Relaxed surfaces of K2HgSnTe4 (I-42m)

Miller indices refer to the conventional cell with roughly a = 8.5 Å, c = 7.4 Å. A slab's termination, or an adsorbate's site, needn't be the most stable one. Unless it was free, the lattice is the bulk crystal's, which may come from another functional.

A (100) slab (3 Hg, 6 K, 3 Sn and 12 Te atoms), relaxed in r2SCAN+rVV10:
24
Lattice="7.3432 0 0 0 8.5757 0 0 0 27.1905" pbc="T T F"
Te 1.965 1.558 7.726
Te 5.379 7.017 7.726
Hg 0 0 9.072
Sn 3.672 0 9.247
K 0 4.288 9.339
K 3.672 4.288 9.512
Te 5.455 1.511 10.759
Te 1.888 7.065 10.759
Te 1.745 2.745 12.085
Te 5.598 5.831 12.085
K 0 0 13.595
K 3.672 0 13.595
Sn 0 4.288 13.595
Hg 3.672 4.288 13.595
Te 5.598 2.745 15.106
Te 1.745 5.831 15.106
Te 1.888 1.511 16.432
Te 5.455 7.065 16.432
K 3.672 4.288 17.678
Sn 3.672 0 17.943
K 0 4.288 17.851
Hg 0 0 18.119
Te 5.379 1.558 19.464
Te 1.965 7.017 19.464

A (110) slab (3 Hg, 6 K, 3 Sn and 12 Te atoms), relaxed in r2SCAN+rVV10:
24
Lattice="7.0889 0 0 -3.2855 6.2815 0 0 0 33.7518" pbc="T T F"
K -0.546 4.661 8.106
Te 0.925 1.445 8.6
Sn 7.073 0.019 10.793
Hg 1.892 3.135 10.794
Te 4.708 3.681 10.795
Te 1.052 5.907 10.83
Te 0.893 1.519 12.949
K 4.484 1.581 13.846
K -0.716 4.725 13.834
Te 2.788 4.645 14.716
Hg 7.069 0.008 16.876
Te 2.823 0.532 16.876
Te -0.868 2.772 16.876
Sn 1.886 3.149 16.876
Te 2.788 4.645 19.036
K 4.484 1.581 19.906
K -0.716 4.725 19.918
Te 0.893 1.519 20.803
Te 1.052 5.907 22.921
Sn 7.073 0.019 22.959
Hg 1.892 3.135 22.958
Te 4.708 3.681 22.956
Te 0.925 1.445 25.152
K -0.546 4.661 25.646

A (211) slab (4 Hg, 8 K, 4 Sn and 16 Te atoms), relaxed in r2SCAN+rVV10 with the first 16 atoms held:
32
Lattice="7.0889 0 0 -1.3838 11.2049 0 0 0 27.4581" pbc="T T F"
Sn 0 3.282 11.179
K -0.692 8.884 11.179
Te 4.334 2.963 11.385
Te 2.809 9.295 11.952
Te 0.907 5.71 12.185
Te 0.941 1.081 12.596
Hg 5.187 0.641 12.879
K 4.495 6.243 12.879
K 2.594 3.602 14.579
Sn 1.902 9.204 14.579
Te -0.853 8.886 14.784
Te 6.094 4.013 15.351
Te 4.192 0.428 15.585
Te 2.843 7.004 15.995
K 0.692 0.961 16.279
Hg 0 6.563 16.279
K 4.483 3.271 7.827
Te 0.896 8.227 7.977
Te 0.85 3.344 8.5
Te 4.638 11.16 8.51
Sn 3.444 8.792 8.67
Te 4.669 6.429 9.215
Hg 1.753 5.911 9.479
K 2.544 0.399 9.594
Sn 5.179 3.97 18.001
K 4.509 9.54 18.04
Te 2.463 3.537 18.178
Te 0.909 9.843 18.764
Te 5.987 6.45 18.954
Hg 3.608 0.926 19.1
Te 6.23 1.859 19.419
K 2.292 6.691 19.633

A (301) slab (4 Hg, 8 K, 4 Sn and 16 Te atoms), relaxed in r2SCAN+rVV10 with the first 14 atoms held:
32
Lattice="8.5757 0 0 -4.2878 11.82 0 0 0 26.3983" pbc="T T F"
K 0 8.088 11.17
Hg 4.288 8.088 11.17
Te 2.76 2.481 11.714
Te -2.76 10.432 11.897
K 0 4.666 12.502
Sn 4.288 4.666 12.502
Te 1.527 10.721 13.108
Te 2.76 6.852 13.291
K 0 1.245 13.834
Hg 4.288 1.245 13.834
Te -1.527 7.458 14.378
Te 5.815 3.589 14.561
Sn 0 9.643 15.166
K 4.288 9.643 15.166
Te 1.509 0.74 7.805
K 4.064 3.718 8.429
Hg 0.568 3.131 8.962
Te 2.773 9.238 9.041
Te 1.341 5.652 9.202
Sn 4.236 11.452 9.811
K 0.002 11.608 9.901
Te 5.899 5.733 10.544
Te 7.019 1.852 10.572
Te 1.496 3.958 15.859
Te -1.599 11.776 15.914
K 4.229 6.213 16.447
Hg 0.005 6.415 16.609
Sn -0.81 3.088 17.042
Te 7.086 0.539 17.252
Te 1.509 8.694 17.311
K 4.148 2.309 17.854
Te -1.721 5.083 18.624
